Relaxed point defects in Zn3HgP8 (Pc)

Each is one defect in a periodic cell, named by the atoms that it adds and removes. Nearby atoms may have rearranged, and its site needn't be the most stable one. Unless it was free, the lattice is the bulk crystal's, which may come from another functional.

One Zn vacancy (Hg6P48Zn17), relaxed in r2SCAN:
71
Lattice="1.6091 7.311 -7.4754 -8.9834 7.311 0.0273 10.5925 21.9331 -7.5027" pbc="T T T"
P 6.179 30.659 -13.403
Hg 6.485 28.141 -13.277
Zn 8.27 24.433 -12.91
P 8.517 26.831 -12.836
P 3.282 29.272 -12.105
Zn 3.214 25.555 -12.005
Zn 3.273 32.89 -12.028
P 4.637 30.969 -11.866
P 4.586 23.655 -11.784
P 4.529 27.505 -11.69
P 0.254 27.289 -10.757
P 9.165 23.881 -10.705
P 0.184 23.775 -10.616
Zn 1.552 29.266 -10.47
P 1.508 25.505 -10.431
P 5.36 27.798 -9.655
P -3.628 20.496 -9.557
P 5.404 20.505 -9.609
Hg 5.691 15.704 -9.49
Hg 5.72 23.036 -9.518
Zn -1.491 19.437 -9.205
Zn 7.474 19.448 -9.167
P -1.296 17.024 -9.058
P 7.732 24.349 -9.085
P -1.293 24.391 -9.103
P 2.483 21.932 -8.503
Zn 2.444 10.979 -8.268
Zn 2.431 18.296 -8.307
Zn 2.451 25.61 -8.316
P 2.473 29.206 -8.296
P 2.431 14.594 -8.176
P 3.783 20.233 -8.145
P 3.833 27.504 -8.091
P 3.803 12.886 -8.036
P 3.724 23.647 -7.952
P -5.244 16.34 -7.881
P 3.714 16.344 -7.866
P -0.575 23.909 -7.05
P -0.541 9.266 -7.008
P -0.587 16.589 -6.992
P -0.654 19.983 -6.953
P 8.36 19.991 -6.96
P -0.68 12.665 -6.895
Zn 0.728 21.92 -6.835
Zn 0.754 7.275 -6.679
P 0.75 11.016 -6.671
P 0.742 18.315 -6.693
P 0.764 25.623 -6.7
Zn 0.665 14.592 -6.549
Hg 4.903 13.562 -5.772
P -4.427 16.063 -5.84
P 4.547 16.07 -5.841
Hg -4.083 13.551 -5.745
Zn -2.336 9.78 -5.408
P -2.121 12.154 -5.281
Zn -2.324 17.108 -5.302
P -2.086 19.521 -5.32
P 1.65 7.344 -4.5
Zn 1.633 10.949 -4.511
P 3.013 9.051 -4.319
P 1.601 14.639 -4.323
P -6.048 12.912 -4.118
P 2.909 12.922 -4.136
P -1.361 5.344 -3.275
P -1.336 12.726 -3.297
P -1.462 9.228 -3.183
P -0.035 3.617 -2.954
P -0.105 10.941 -2.964
Zn -0.087 7.341 -2.896
Hg -4.915 8.383 -2.032
Zn -3.131 4.814 -1.657
